Relaxed surfaces of BiKNa2O4 (P2/c)

Miller indices refer to the conventional cell with roughly a = 5.8 Å, b = 7.3 Å, c = 5.8 Å, beta = 109.0°. A slab's termination, or an adsorbate's site, needn't be the most stable one. Unless it was free, the lattice is the bulk crystal's, which may come from another functional.

A (010) slab (4 Bi, 4 K, 8 Na and 16 O atoms), relaxed in r2SCAN+rVV10:
32
Lattice="5.7862 0 0 -2.0968 5.5679 0 0 0 28.6926" pbc="T T F"
K 1.447 0 7.722
O 5.009 1.358 8.394
O 1.573 4.21 8.394
Na 3.291 2.784 8.527
Bi 4.34 0 9.753
Na 0.398 2.784 9.754
O 2.461 1.154 9.985
O 4.122 4.414 9.985
O -0.412 1.145 11.317
O 1.209 4.423 11.317
Bi 1.447 0 11.537
Na 3.291 2.784 11.61
O 2.102 1.35 12.936
O -1.306 4.218 12.936
Na 0.398 2.784 13.021
K 4.34 0 13.547
K 1.447 0 15.146
Na 3.291 2.784 15.672
O 4.995 1.35 15.757
O 1.588 4.218 15.757
Na 0.398 2.784 17.082
Bi 4.34 0 17.156
O 2.481 1.145 17.375
O 4.102 4.423 17.375
O -0.432 1.154 18.708
O 1.229 4.414 18.708
Bi 1.447 0 18.939
Na 3.291 2.784 18.938
Na 0.398 2.784 20.165
O 2.116 1.358 20.298
O -1.32 4.21 20.298
K 4.34 0 20.97

A (011) slab (6 Bi, 6 K, 12 Na and 24 O atoms), relaxed in r2SCAN+rVV10 with the first 16 atoms held:
48
Lattice="5.9496 0 0 2.0392 9.1425 0 0 0 27.8279" pbc="T T F"
O 7.179 6.446 12.143
Na 2.465 4.389 12.276
K 6.459 9.06 12.349
O 3.389 2.339 12.772
Bi 5.44 5.846 13.347
O 4.408 7.62 13.294
O 6.16 3.787 13.549
Na 1.445 1.63 13.608
Na 2.465 7.034 14.22
O 3.7 4.876 14.279
O 5.452 1.044 14.534
Bi 4.42 2.818 14.481
O 6.471 6.325 15.056
K 5.44 8.746 15.479
Na 1.445 4.275 15.552
O 2.681 2.217 15.685
K 6.348 3.165 7.712
O 1.128 0.445 7.917
Na 4.35 7.634 8.048
O 5.412 5.614 8.406
O 4.494 1.705 8.935
Bi 5.589 0.008 9.202
Na 3.501 4.948 9.335
O 2.304 7.039 9.26
Na 2.483 1.228 9.771
O 5.818 8.141 9.868
O 1.54 4.233 10.089
Bi 6.499 6.038 10.075
O 0.619 0.461 10.918
K 5.459 2.864 11.131
O 4.743 5.456 11.311
Na 3.506 7.508 11.264
O 5.117 3.207 16.517
Na 0.404 1.155 16.564
K 4.401 5.8 16.697
O 3.292 8.202 16.91
O 2.37 4.43 17.739
Bi 3.361 2.625 17.753
O 4.042 0.522 17.96
Na 7.376 7.435 18.057
Na 6.359 3.715 18.493
O 1.606 1.624 18.568
Bi 4.271 8.656 18.626
O 5.366 6.959 18.893
O 4.448 3.049 19.422
Na 5.51 1.03 19.78
O 2.782 8.218 19.911
K 3.512 5.498 20.115

A (010) slab (6 Bi, 6 K, 12 Na and 24 O atoms), relaxed in r2SCAN+rVV10 with the first 18 atoms held:
48
Lattice="5.7862 0 0 -2.0968 5.5679 0 0 0 36.0589" pbc="T T F"
K 4.34 0 13.546
K 1.447 0 15.146
O 4.999 1.351 15.747
Na 3.291 2.784 15.671
O 1.583 4.217 15.747
Bi 4.34 0 17.146
Na 0.398 2.784 17.105
O 2.486 1.161 17.375
O 4.097 4.407 17.375
O -0.407 1.161 18.684
O 1.203 4.407 18.684
Bi 1.447 0 18.913
Na 3.291 2.784 18.954
O 2.106 1.351 20.312
O -1.31 4.217 20.312
Na 0.398 2.784 20.388
K 4.34 0 20.913
K 1.447 0 22.513
K 1.447 0 7.722
O 5.009 1.358 8.394
O 1.573 4.21 8.394
Na 3.291 2.784 8.527
Bi 4.34 0 9.753
Na 0.398 2.784 9.754
O 2.461 1.154 9.985
O 4.122 4.414 9.985
O -0.412 1.145 11.317
O 1.209 4.423 11.317
Bi 1.447 0 11.537
Na 3.291 2.784 11.61
O 2.102 1.35 12.936
O -1.306 4.218 12.936
Na 0.398 2.784 13.021
Na 3.291 2.784 23.038
O 4.995 1.35 23.123
O 1.588 4.218 23.123
Na 0.398 2.784 24.449
Bi 4.34 0 24.522
O 2.481 1.145 24.741
O 4.102 4.423 24.741
O -0.432 1.154 26.074
O 1.229 4.414 26.074
Bi 1.447 0 26.306
Na 3.291 2.784 26.305
Na 0.398 2.784 27.531
O 2.116 1.358 27.664
O -1.32 4.21 27.664
K 4.34 0 28.337
